Relaxed structures from a DFT study of interstitial As in HfZrO4 (P21)

They can include metastable forms and reference structures, such as a clean host or a free molecule. Learned potentials proposed many of the starting structures, and made any amorphous part.

A periodic cell (AsHf32O128Zr32, charge +5), relaxed in r2SCAN:
193
Lattice="10.1016 -10.1551 -0.0009 -10.1016 -10.1551 0.0009 -10.097 0 -10.5312" pbc="T T T"
Hf -14.011 -15.162 -10.358
Hf -13.939 -10.177 -10.367
Hf -3.901 -10.152 -10.414
Hf -8.932 -10.129 -10.389
Hf -13.961 -5.029 -10.378
Hf -8.94 -5.031 -10.361
Hf -8.971 -15.05 -10.275
Hf -18.799 -10.592 -10.341
O -9.779 -18.769 -9.885
O -7.841 -17.038 -9.894
O -13.002 -6.852 -9.869
O -7.908 -6.839 -9.873
O -7.915 -11.952 -9.829
O -12.967 -11.928 -9.829
O -2.865 -6.694 -9.783
O -2.774 -11.801 -9.731
O -7.832 -2.049 -9.683
O -15.32 -8.881 -9.35
O -10.294 -8.85 -9.389
O -10.341 -13.893 -9.305
O -5.248 -13.937 -9.338
O -5.141 -8.867 -9.348
O -5.27 -3.788 -9.309
O -10.319 -3.724 -9.304
O -5.216 -11.397 -9.151
O -10.321 -6.302 -9.161
O -5.237 -16.473 -9.137
O -15.356 -11.409 -9.143
O -10.283 -11.386 -9.146
O -0.078 -11.306 -9.084
O -5.244 -6.319 -9.14
O -10.134 -16.44 -8.949
O -2.53 -9.109 -8.872
O -7.917 -9.409 -8.666
O -7.92 -19.711 -8.605
O -13 -14.467 -8.606
O -7.925 -14.473 -8.614
O -2.9 -14.476 -8.644
O -13.001 -9.416 -8.64
O -8.018 -4.445 -8.552
Zr -3.924 -12.693 -8.07
Zr -8.936 -12.648 -8.055
Zr -13.964 -7.604 -8.05
Zr -8.922 -7.572 -8.111
Zr -3.867 -7.536 -8.071
Zr -13.978 -12.676 -8.031
Zr -8.893 -17.809 -7.941
Zr -8.915 -2.572 -7.927
Zr -11.298 -10.132 -7.782
Zr -6.249 -10.127 -7.773
Zr -11.296 -5.037 -7.76
Zr -11.298 -15.219 -7.717
Zr -6.235 -15.188 -7.711
Zr -1.305 -10.269 -7.688
Zr -16.331 -10.147 -7.703
Zr -6.265 -5.064 -7.739
O -7.204 -17.024 -7.23
O -12.282 -11.951 -7.182
O -7.241 -11.936 -7.162
O -12.284 -6.856 -7.231
O -7.172 -6.922 -7.243
O -2.18 -6.842 -7.162
O -2.22 -11.992 -7.133
O -7.237 -1.768 -7.121
O -9.928 -8.892 -6.781
O 0.07 -8.926 -6.816
O -9.916 -13.977 -6.663
O -4.876 -13.946 -6.669
O -14.997 -8.859 -6.671
O -4.837 -8.88 -6.734
O -9.976 -3.802 -6.628
O -4.898 -3.787 -6.645
O -4.868 -16.476 -6.475
O -14.963 -11.404 -6.455
O -9.93 -11.45 -6.496
O -4.87 -11.416 -6.474
O -9.907 -6.33 -6.499
O -4.835 -6.315 -6.485
O 0.14 -11.451 -6.41
O 0.208 -6.391 -6.384
O -7.256 -14.473 -5.972
O -2.223 -14.485 -5.973
O -12.351 -9.357 -6.036
O -7.241 -9.379 -6.031
O -2.27 -9.398 -6.021
O 2.769 -9.309 -5.995
O -2.224 -4.294 -5.955
O -7.313 -4.239 -6.007
Hf -11.346 -7.598 -5.536
Hf -6.142 -7.612 -5.527
Hf -6.234 -17.739 -5.427
Hf -11.306 -12.697 -5.445
Hf -6.221 -12.702 -5.443
Hf -1.216 -12.702 -5.368
Hf -1.203 -7.609 -5.444
Hf -6.229 -2.509 -5.423
Hf -8.881 -10.242 -5.233
Hf -8.972 -4.986 -5.152
Hf -8.944 -15.213 -5.085
Hf -3.888 -15.221 -5.109
Hf -3.894 -10.153 -5.114
Hf 1.174 -10.171 -5.093
Hf -13.988 -10.122 -5.117
Hf -3.886 -5.043 -5.091
O -7.795 -6.729 -4.721
O -2.855 -17.002 -4.569
O -2.873 -6.846 -4.572
O -7.863 -11.956 -4.511
O -2.886 -11.928 -4.544
O 2.191 -11.927 -4.531
O 2.226 -6.806 -4.545
O -2.819 -1.726 -4.542
O -10.264 -8.927 -4.287
O -5.233 -13.942 -4.066
O -5.232 -8.872 -4.117
O -0.187 -8.877 -4.136
O 4.849 -8.856 -4.078
O -0.22 -13.946 -4.032
O -5.279 -3.79 -4.048
O -0.201 -3.777 -4.046
O -5.229 -16.479 -3.87
O -0.229 -16.48 -3.933
O -10.243 -11.421 -3.875
O 4.875 -11.399 -3.865
O -5.278 -6.34 -3.853
O -5.273 -11.411 -3.847
O -0.202 -11.42 -3.84
O -0.198 -6.327 -3.845
O -7.87 -9.44 -3.502
O -2.863 -19.528 -3.402
O 2.133 -14.521 -3.364
O -2.895 -9.41 -3.376
O 2.15 -9.425 -3.357
Zr -8.896 -7.658 -3.372
O -2.908 -4.336 -3.351
O -2.877 -14.497 -3.35
O -7.935 -14.449 -3.332
Zr -3.897 -17.738 -2.825
Zr -8.932 -12.672 -2.791
Zr -3.862 -12.668 -2.797
Zr 1.167 -12.675 -2.783
Zr -3.842 -7.583 -2.844
Zr 1.177 -7.587 -2.81
Zr -3.874 -2.505 -2.807
Zr -11.316 -10.172 -2.584
Zr -6.21 -10.136 -2.553
Zr -6.255 -15.239 -2.481
Zr -1.245 -15.21 -2.461
Zr -1.189 -10.123 -2.488
Zr 3.846 -10.127 -2.483
Zr -6.241 -4.976 -2.513
Zr -1.18 -5.035 -2.481
O -2.16 -17.039 -1.871
O 2.889 -11.979 -1.925
O -2.181 -11.942 -1.916
O 2.897 -6.898 -1.929
O -2.194 -6.842 -1.926
O -2.185 -1.783 -1.928
O -7.553 -7.031 -1.841
O -9.85 -8.686 -1.749
O -7.422 -11.645 -1.631
O 0.165 -14.001 -1.377
O -4.893 -13.935 -1.409
O -4.976 -8.853 -1.423
O 0.154 -8.859 -1.441
O 5.25 -8.873 -1.427
O -4.897 -3.775 -1.417
O 0.168 -3.744 -1.384
O -4.909 -6.292 -1.262
O -4.855 -16.477 -1.198
O -4.881 -11.396 -1.246
O 0.184 -11.419 -1.207
O 5.247 -11.41 -1.198
O -10.001 -11.342 -1.181
O 0.182 -6.299 -1.21
O 0.201 -16.576 -0.915
O 7.905 -9.433 -0.827
O 2.829 -14.492 -0.717
O -2.233 -14.44 -0.728
O -2.248 -9.366 -0.743
O 2.861 -9.401 -0.714
O 2.833 -4.277 -0.729
O -2.231 -4.249 -0.713
As 1.354 -17.949 -0.619
O -7.485 -9.111 -0.628
Hf -6.147 -12.727 -0.179
Hf -1.201 -12.652 -0.179
Hf 3.848 -12.677 -0.181
Hf -1.185 -7.577 -0.191
Hf 3.867 -7.599 -0.173
Hf -1.216 -2.507 -0.165
Hf -1.484 -17.876 -0.118
Hf -5.965 -7.558 -0.112

A periodic cell (AsHf32O128Zr32, charge -2, atomic moments summing to 0.6 μB), relaxed in r2SCAN:
193
Lattice="10.1016 -10.1551 -0.0009 -10.1016 -10.1551 0.0009 -10.097 0 -10.5312" pbc="T T T"
Hf -13.952 -15.206 -10.361
Hf -19.064 -10.102 -10.395
Hf -13.974 -10.128 -10.362
Hf -8.921 -10.111 -10.37
Hf -8.904 -15.169 -10.344
Hf -13.962 -5.085 -10.346
Hf -8.948 -5.048 -10.349
Hf -4.165 -10.241 -10.204
O -7.928 -11.946 -9.851
O -7.878 -16.991 -9.816
O -2.958 -12.132 -9.841
O -12.958 -11.931 -9.844
O -12.954 -6.901 -9.815
O -7.911 -6.872 -9.81
O -2.786 -6.807 -9.768
O -7.922 -1.815 -9.848
O -5.246 -13.992 -9.326
O -10.294 -13.923 -9.335
O -15.349 -8.873 -9.302
O -10.302 -8.847 -9.331
O -10.325 -3.758 -9.326
O -5.239 -3.797 -9.335
O -10.288 -11.394 -9.178
O -0.207 -11.365 -9.172
O -5.369 -8.863 -9.229
O -0.248 -8.8 -9.225
O -5.23 -16.509 -9.114
O -10.201 -16.426 -9.095
O -15.347 -11.405 -9.142
O -10.291 -6.317 -9.108
O -5.209 -6.344 -9.134
O -5.313 -11.481 -9.015
O -7.954 -19.585 -8.612
O -12.992 -14.509 -8.6
O -7.898 -14.459 -8.622
O -7.99 -9.48 -8.57
O -13.004 -9.442 -8.621
O -7.959 -4.355 -8.602
O -2.927 -14.613 -8.547
O -3.002 -9.509 -8.539
Zr -13.971 -12.667 -8.078
Zr -8.923 -12.643 -8.087
Zr -3.851 -7.603 -8.055
Zr -8.953 -2.499 -8.1
Zr -8.897 -17.761 -8.031
Zr -3.833 -12.724 -8.033
Zr -13.966 -7.602 -8.046
Zr -8.952 -7.602 -8.024
Zr -11.288 -10.144 -7.759
Zr -6.248 -5.079 -7.752
Zr -11.297 -15.218 -7.735
Zr -6.225 -15.224 -7.726
Zr -16.33 -10.126 -7.737
Zr -6.268 -10.122 -7.658
Zr -1.189 -10.094 -7.717
Zr -11.282 -5.086 -7.683
O -12.202 -12.064 -7.262
O -7.191 -17.06 -7.168
O -7.235 -11.963 -7.155
O -2.144 -11.956 -7.209
O -7.206 -6.927 -7.193
O -2.13 -6.924 -7.184
O -7.215 -1.813 -7.226
O -12.268 -6.961 -7.125
O -9.889 -13.982 -6.699
O -4.902 -13.942 -6.665
O -9.944 -8.892 -6.658
O -9.921 -3.792 -6.672
O -4.885 -3.805 -6.691
O -14.975 -8.86 -6.631
O -4.856 -8.864 -6.622
O 0.213 -8.865 -6.624
O -14.927 -11.413 -6.51
O -9.866 -11.423 -6.542
O 0.189 -11.384 -6.507
O -4.848 -6.339 -6.482
O -9.899 -16.496 -6.446
O -4.847 -16.466 -6.44
O -4.857 -11.403 -6.434
O -9.932 -6.351 -6.435
O -7.248 -14.498 -5.95
O -2.236 -14.39 -5.995
O -12.329 -9.555 -6.05
O 2.869 -9.409 -5.962
O -7.262 -4.392 -5.977
O -2.189 -4.367 -5.979
O -7.236 -9.381 -5.941
O -2.178 -9.4 -5.946
Hf -11.202 -12.749 -5.535
Hf -6.278 -2.556 -5.5
Hf -6.201 -17.748 -5.417
Hf -6.221 -12.674 -5.428
Hf -1.164 -12.655 -5.45
Hf -6.203 -7.584 -5.419
Hf -1.148 -7.606 -5.404
Hf -11.42 -7.743 -5.304
Hf -8.911 -15.249 -5.071
Hf -3.892 -15.123 -5.086
Hf -8.893 -10.169 -5.117
Hf 1.196 -10.153 -5.084
Hf -3.877 -10.126 -5.085
Hf -8.949 -5.113 -5.093
Hf -3.874 -5.082 -5.102
Hf -14.048 -10.189 -5.025
O 2.093 -12.023 -4.652
O -2.843 -11.919 -4.575
O -7.875 -6.862 -4.56
O -2.859 -6.901 -4.585
O 2.209 -6.889 -4.554
O -2.723 -1.766 -4.63
O -2.811 -16.731 -4.538
O -7.858 -11.948 -4.548
O -0.21 -13.968 -4.09
O -10.202 -8.971 -4.07
O -5.242 -3.805 -4.092
O -0.186 -3.842 -4.075
O -5.273 -13.908 -4.033
O -10.211 -11.539 -4.042
O 4.618 -11.484 -4.044
O -5.241 -8.853 -4.043
O -0.167 -8.877 -4.042
O 4.875 -8.83 -4.007
O -5.211 -11.384 -3.859
O -0.205 -11.403 -3.876
O -5.223 -6.335 -3.873
O -2.544 -18.965 -3.826
O -5.226 -16.452 -3.845
O -0.19 -16.544 -3.82
O -0.177 -6.353 -3.833
O -2.934 -4.445 -3.368
O -7.944 -14.548 -3.318
O 2.154 -14.532 -3.341
O -2.897 -14.409 -3.329
O -7.908 -9.473 -3.335
O 2.204 -9.482 -3.334
O -2.885 -9.427 -3.336
Zr -11.672 -10.505 -3.06
O 6.435 -10.609 -2.9
Zr -3.823 -17.662 -2.812
Zr -8.9 -12.675 -2.777
Zr 1.19 -12.661 -2.825
Zr -3.864 -12.63 -2.782
Zr -8.918 -7.653 -2.788
Zr -3.855 -7.589 -2.786
Zr 1.205 -7.611 -2.782
Zr -3.946 -2.532 -2.825
Zr -1.178 -15.154 -2.499
Zr 3.985 -10.167 -2.46
Zr -1.169 -10.117 -2.461
Zr -6.24 -5.09 -2.489
Zr -1.2 -5.006 -2.452
Zr -6.227 -15.185 -2.432
Zr -6.214 -10.135 -2.449
O -2.013 -2.285 -2.1
O -7.149 -12.033 -1.945
O 2.878 -12.016 -1.946
O -2.149 -11.935 -1.92
O -7.177 -6.947 -1.929
O -2.145 -6.904 -1.929
O 2.903 -6.895 -1.909
O -2.177 -16.912 -1.843
O -4.856 -13.93 -1.39
O 0.175 -13.872 -1.415
O -4.832 -8.866 -1.386
O 0.197 -8.852 -1.389
O -4.874 -3.817 -1.411
O 0.222 -3.798 -1.367
O -9.828 -11.396 -1.311
O 5.274 -8.845 -1.302
O -4.86 -16.458 -1.179
O 0.235 -16.332 -1.229
O -4.838 -11.403 -1.193
O 0.207 -11.362 -1.219
O -9.62 -8.638 -1.15
O -4.853 -6.34 -1.186
O 0.205 -6.325 -1.19
O 5.089 -11.478 -1.074
As 8.095 -9.652 -0.755
O 2.855 -14.526 -0.723
O -2.186 -14.44 -0.688
O -2.186 -9.395 -0.696
O 2.875 -9.409 -0.698
O 2.862 -4.345 -0.671
O -7.16 -9.495 -0.65
O -2.156 -4.433 -0.634
Hf -6.228 -12.671 -0.158
Hf -1.163 -12.641 -0.183
Hf -6.229 -7.619 -0.161
Hf -1.172 -7.581 -0.173
Hf 3.864 -7.58 -0.167
Hf -1.19 -2.482 -0.223
Hf -1.038 -17.532 -0.142
Hf 3.808 -12.773 -0.138

A periodic cell (AsHf32O128Zr32, atomic moments summing to 0.7 μB), relaxed in r2SCAN:
193
Lattice="10.1016 -10.1551 -0.0009 -10.1016 -10.1551 0.0009 -10.097 0 -10.5312" pbc="T T T"
Hf -9.31 -14.92 -10.37
Hf -13.938 -10.199 -10.379
Hf -8.924 -10.094 -10.365
Hf -3.869 -10.132 -10.366
Hf -13.972 -15.216 -10.35
Hf -19.004 -10.105 -10.319
Hf -13.965 -5.134 -10.327
Hf -8.913 -5.043 -10.346
As -7.263 -16.178 -10.038
O -7.924 -17.991 -9.886
O -7.924 -1.855 -9.879
O -12.996 -11.969 -9.822
O -7.923 -11.884 -9.832
O -2.847 -11.916 -9.842
O -12.879 -6.891 -9.836
O -7.893 -6.858 -9.83
O -2.824 -6.861 -9.827
O -15.304 -8.881 -9.365
O -5.284 -13.954 -9.342
O -5.24 -8.86 -9.34
O -10.285 -8.82 -9.321
O -0.262 -8.85 -9.279
O -10.276 -3.762 -9.325
O -5.249 -3.788 -9.326
O -10.511 -13.786 -9.212
O -0.197 -11.39 -9.167
O -10.31 -11.326 -9.159
O -10.225 -16.418 -9.148
O -15.341 -11.414 -9.125
O -5.245 -11.404 -9.14
O -10.26 -6.295 -9.123
O -5.224 -6.328 -9.122
O -4.892 -16.367 -8.842
O -13.048 -14.553 -8.557
O -2.837 -14.44 -8.644
O -8.045 -14.307 -8.55
O -12.977 -9.484 -8.629
O -7.945 -9.414 -8.602
O -2.913 -9.446 -8.605
O -7.941 -4.36 -8.585
O -8.077 -19.916 -8.434
Zr -3.863 -12.674 -8.091
Zr -8.911 -7.568 -8.059
Zr -3.86 -7.585 -8.066
Zr -8.898 -2.47 -8.084
Zr -8.961 -17.824 -8.022
Zr -13.984 -12.684 -8.034
Zr -8.938 -12.578 -8.028
Zr -13.899 -7.641 -7.991
Zr -11.311 -15.181 -7.675
Zr -6.249 -15.205 -7.687
Zr -16.337 -10.182 -7.707
Zr -11.28 -10.109 -7.72
Zr -6.228 -10.115 -7.739
Zr -1.194 -10.139 -7.745
Zr -6.231 -5.051 -7.73
Zr -11.264 -5.013 -7.739
O -7.219 -17.086 -7.248
O -12.267 -11.965 -7.178
O -2.157 -11.97 -7.194
O -7.217 -11.92 -7.16
O -12.239 -6.851 -7.167
O -7.19 -6.893 -7.195
O -2.137 -6.895 -7.193
O -7.154 -1.9 -7.178
O -4.847 -13.941 -6.67
O -14.982 -8.882 -6.658
O -4.865 -8.863 -6.69
O -9.922 -8.842 -6.655
O -9.899 -3.768 -6.674
O -9.933 -13.912 -6.613
O 0.178 -8.862 -6.639
O -4.863 -3.792 -6.637
O -9.91 -16.472 -6.467
O -4.846 -11.403 -6.492
O 0.2 -11.394 -6.475
O -9.891 -6.307 -6.466
O -4.841 -6.33 -6.463
O -14.955 -11.411 -6.447
O -9.933 -11.37 -6.446
O -4.913 -16.491 -6.347
O -2.192 -14.477 -5.959
O -12.33 -9.355 -5.976
O -7.254 -9.383 -5.97
O -2.191 -9.383 -5.988
O -7.257 -14.465 -5.948
O 2.858 -9.415 -5.944
O -7.227 -4.349 -5.934
O -2.21 -4.314 -5.94
Hf -6.213 -12.68 -5.456
Hf -6.229 -17.777 -5.405
Hf -11.282 -12.658 -5.413
Hf -1.163 -12.677 -5.446
Hf -11.266 -7.571 -5.429
Hf -6.221 -7.603 -5.443
Hf -1.167 -7.587 -5.431
Hf -6.213 -2.54 -5.411
Hf -8.947 -15.197 -5.089
Hf -3.885 -15.224 -5.094
Hf -13.973 -10.145 -5.075
Hf -8.927 -10.118 -5.095
Hf -3.848 -10.149 -5.134
Hf 1.175 -10.137 -5.094
Hf -8.919 -5.05 -5.103
Hf -3.895 -5.059 -5.085
O -7.87 -11.9 -4.553
O -2.828 -11.948 -4.57
O 2.201 -11.945 -4.57
O -7.914 -6.867 -4.584
O 2.197 -6.854 -4.589
O -2.848 -6.848 -4.582
O -2.839 -17.007 -4.548
O -2.869 -1.798 -4.546
O -5.257 -13.963 -4.067
O -0.183 -13.934 -4.072
O -10.304 -8.851 -4.054
O -5.23 -8.9 -4.12
O -0.179 -8.85 -4.069
O 4.867 -8.874 -4.057
O -5.261 -3.812 -4.032
O -0.215 -3.774 -4.038
O -0.192 -16.465 -3.876
O -5.186 -11.46 -3.924
O -10.285 -11.395 -3.867
O -0.173 -11.394 -3.868
O -5.238 -6.342 -3.872
O -0.183 -6.313 -3.873
O -5.221 -16.499 -3.805
O 4.869 -11.421 -3.844
O -2.846 -9.426 -3.4
O -2.879 -19.597 -3.339
O -7.974 -14.543 -3.335
O -2.903 -14.513 -3.333
O 2.158 -14.531 -3.314
O -7.962 -9.44 -3.346
O 2.165 -9.427 -3.344
O -2.909 -4.372 -3.326
Zr -3.858 -17.752 -2.779
Zr -8.936 -12.682 -2.795
Zr -3.867 -12.693 -2.801
Zr 1.203 -12.641 -2.815
Zr -8.947 -7.581 -2.824
Zr -3.82 -7.606 -2.844
Zr 1.195 -7.567 -2.805
Zr -3.878 -2.542 -2.764
Zr -6.259 -10.283 -2.611
Zr -6.237 -15.211 -2.462
Zr -1.211 -15.197 -2.499
Zr -1.157 -10.093 -2.488
Zr 3.87 -10.128 -2.462
Zr -6.234 -5.111 -2.462
Zr -11.27 -10.126 -2.446
Zr -1.185 -5.05 -2.449
O -7.144 -12.142 -2.014
O -7.176 -7.03 -2.012
O -2.101 -6.934 -1.96
O -2.138 -17.042 -1.923
O 2.891 -11.951 -1.921
O -2.182 -11.925 -1.931
O 2.907 -6.909 -1.931
O -2.151 -1.814 -1.923
O -4.79 -9.037 -1.553
O -4.845 -13.985 -1.398
O 0.074 -13.822 -1.443
O 5.244 -8.884 -1.403
O -9.891 -8.831 -1.376
O 0.205 -8.836 -1.412
O -4.937 -3.85 -1.384
O 0.181 -3.774 -1.388
O -4.84 -16.503 -1.177
O 0.191 -16.396 -1.196
O -4.837 -11.478 -1.222
O -9.881 -11.378 -1.2
O 0.204 -11.352 -1.222
O 5.251 -11.431 -1.192
O -4.753 -6.451 -1.234
O 0.219 -6.3 -1.203
O -7.146 -9.76 -0.79
O -2.18 -14.469 -0.672
O 2.692 -14.375 -0.71
O -2.169 -9.431 -0.699
O 2.864 -9.393 -0.699
O 7.911 -9.379 -0.702
O 2.876 -4.369 -0.682
O -2.211 -4.327 -0.702
Hf -6.123 -8.003 -0.419
Hf -1.157 -17.733 -0.168
Hf -6.223 -12.696 -0.181
Hf -1.233 -12.551 -0.201
Hf -1.138 -7.585 -0.176
Hf 3.88 -7.594 -0.166
Hf -1.167 -2.512 -0.164
Hf 3.856 -12.653 -0.147

A periodic cell (AsHf32O128Zr32, charge +2, atomic moments summing to 0.8 μB), relaxed in r2SCAN:
193
Lattice="10.1016 -10.1551 -0.0009 -10.1016 -10.1551 0.0009 -10.097 0 -10.5312" pbc="T T T"
Hf -9.352 -15.162 -10.353
Hf -19.042 -10.15 -10.359
Hf -13.957 -10.197 -10.37
Hf -8.924 -10.147 -10.351
Hf -14 -15.234 -10.349
Hf -3.869 -10.132 -10.349
Hf -13.878 -5.165 -10.349
Hf -8.931 -5.071 -10.35
As -6.663 -15.5 -10.046
O -7.928 -16.94 -9.911
O -12.988 -11.98 -9.821
O -7.893 -11.928 -9.791
O -2.849 -11.943 -9.825
O -12.875 -6.892 -9.824
O -7.903 -6.874 -9.825
O -2.883 -6.903 -9.837
O -7.898 -1.77 -9.821
O -5.294 -13.954 -9.363
O -15.31 -8.909 -9.365
O -10.464 -13.892 -9.259
O -10.29 -8.877 -9.321
O -5.249 -8.883 -9.322
O -0.187 -8.861 -9.328
O -10.307 -3.79 -9.327
O -5.267 -3.804 -9.32
O -10.362 -16.488 -9.124
O -15.342 -11.43 -9.118
O -10.286 -11.406 -9.134
O -5.229 -11.413 -9.141
O -0.18 -11.404 -9.133
O -10.271 -6.331 -9.116
O -5.251 -6.345 -9.119
O -5.031 -16.543 -8.943
O -7.92 -19.525 -8.645
O -13.055 -14.564 -8.567
O -8.093 -14.591 -8.596
O -2.893 -14.503 -8.618
O -12.975 -9.495 -8.619
O -7.945 -9.438 -8.601
O -2.884 -9.439 -8.614
O -7.953 -4.359 -8.598
Zr -3.842 -12.679 -8.062
Zr -8.919 -7.599 -8.057
Zr -3.883 -7.599 -8.06
Zr -8.924 -2.527 -8.06
Zr -8.95 -17.749 -8.036
Zr -13.991 -12.693 -8.039
Zr -8.931 -12.664 -8.04
Zr -13.889 -7.694 -7.994
Zr -11.352 -15.207 -7.664
Zr -16.348 -10.152 -7.743
Zr -11.267 -10.151 -7.721
Zr -6.243 -10.14 -7.731
Zr -1.185 -10.143 -7.734
Zr -11.273 -5.055 -7.721
Zr -6.246 -5.07 -7.729
Zr -6.206 -15.26 -7.501
O -7.225 -17.073 -7.17
O -12.263 -11.989 -7.177
O -7.209 -12.001 -7.181
O -2.163 -11.983 -7.186
O -12.243 -6.884 -7.163
O -7.211 -6.909 -7.18
O -2.169 -6.909 -7.173
O -7.223 -1.818 -7.177
O -14.994 -8.901 -6.665
O -9.922 -8.877 -6.654
O -4.87 -8.888 -6.679
O 0.189 -8.873 -6.68
O -9.921 -3.795 -6.66
O -4.886 -3.808 -6.656
O -9.933 -13.951 -6.635
O -4.83 -13.953 -6.622
O -9.917 -16.494 -6.463
O -14.964 -11.427 -6.459
O -9.903 -11.415 -6.467
O -4.858 -11.42 -6.48
O 0.186 -11.413 -6.463
O -9.899 -6.331 -6.451
O -4.859 -6.347 -6.466
O -4.887 -16.515 -6.354
O -2.195 -14.494 -5.95
O -12.329 -9.388 -5.978
O -7.253 -9.422 -5.969
O -2.192 -9.415 -5.974
O 2.836 -9.433 -5.97
O -7.28 -14.458 -5.93
O -7.261 -4.33 -5.949
O -2.216 -4.322 -5.936
Hf -6.247 -17.812 -5.389
Hf -11.278 -12.677 -5.423
Hf -6.218 -12.667 -5.415
Hf -1.175 -12.695 -5.426
Hf -11.268 -7.605 -5.419
Hf -6.226 -7.629 -5.445
Hf -1.17 -7.623 -5.434
Hf -6.233 -2.533 -5.431
Hf -8.965 -15.226 -5.069
Hf -3.867 -15.229 -5.059
Hf -13.977 -10.175 -5.085
Hf -3.865 -10.165 -5.116
Hf 1.169 -10.164 -5.09
Hf -8.931 -10.148 -5.094
Hf -8.928 -5.075 -5.087
Hf -3.894 -5.079 -5.103
O -2.86 -11.973 -4.568
O -7.889 -6.865 -4.553
O -2.839 -6.87 -4.576
O 2.195 -6.865 -4.563
O -2.834 -17.012 -4.539
O 2.189 -11.961 -4.543
O -7.893 -11.934 -4.548
O -2.864 -1.813 -4.548
O -0.191 -13.962 -4.054
O -10.298 -8.881 -4.059
O -5.232 -8.898 -4.09
O -0.189 -8.884 -4.068
O 4.857 -8.901 -4.062
O -5.255 -3.821 -4.075
O -5.271 -13.964 -4.047
O -0.224 -3.802 -4.048
O -0.177 -16.503 -3.853
O -10.287 -11.423 -3.871
O -5.231 -11.433 -3.883
O -0.189 -11.427 -3.855
O -5.223 -6.362 -3.891
O -0.183 -6.34 -3.872
O -5.237 -16.512 -3.819
O 4.859 -11.442 -3.85
O -2.873 -9.473 -3.367
O -7.947 -9.436 -3.355
O 2.167 -9.436 -3.353
O -2.893 -19.61 -3.345
O -7.971 -14.537 -3.328
O -2.919 -14.514 -3.321
O 2.166 -14.531 -3.291
O -2.928 -4.401 -3.317
Zr -3.886 -17.771 -2.787
Zr -8.93 -12.697 -2.789
Zr -3.894 -12.685 -2.79
Zr 1.176 -12.678 -2.793
Zr -8.924 -7.617 -2.801
Zr -3.802 -7.634 -2.843
Zr 1.185 -7.6 -2.796
Zr -3.877 -2.561 -2.786
Zr -6.205 -5.137 -2.555
Zr -6.246 -15.23 -2.452
Zr -1.237 -15.242 -2.498
Zr -11.29 -10.16 -2.479
Zr -6.255 -10.2 -2.521
Zr -1.169 -10.136 -2.47
Zr 3.866 -10.131 -2.477
Zr -1.182 -5.078 -2.471
O -2.087 -6.953 -1.952
O -7.173 -6.933 -1.95
O -2.184 -17.075 -1.922
O -7.215 -12.008 -1.928
O -2.188 -11.966 -1.92
O 2.883 -11.966 -1.901
O 2.89 -6.926 -1.917
O -2.162 -1.849 -1.927
O -4.858 -8.957 -1.462
O -4.874 -13.969 -1.39
O 0.082 -13.938 -1.403
O -9.925 -8.887 -1.404
O 0.205 -8.888 -1.4
O 5.232 -8.884 -1.395
O -5.015 -3.831 -1.395
O 0.165 -3.804 -1.393
O -4.678 -6.455 -1.279
O -4.872 -16.501 -1.181
O 0.128 -16.506 -1.205
O -9.91 -11.419 -1.2
O -4.873 -11.443 -1.202
O 0.194 -11.418 -1.202
O 5.276 -11.404 -1.212
O 0.215 -6.333 -1.202
O -2.204 -14.516 -0.672
O -7.262 -9.432 -0.746
O -2.192 -9.431 -0.702
O 2.866 -9.441 -0.689
O 7.901 -9.434 -0.707
O -2.219 -4.33 -0.711
O 2.838 -4.335 -0.691
O 2.561 -14.365 -0.618
Hf -6.113 -7.784 -0.311
Hf -1.235 -17.813 -0.177
Hf -6.235 -12.7 -0.157
Hf -1.235 -12.633 -0.19
Hf 3.901 -12.54 -0.173
Hf -1.129 -7.625 -0.179
Hf 3.868 -7.616 -0.158
Hf -1.174 -2.526 -0.171
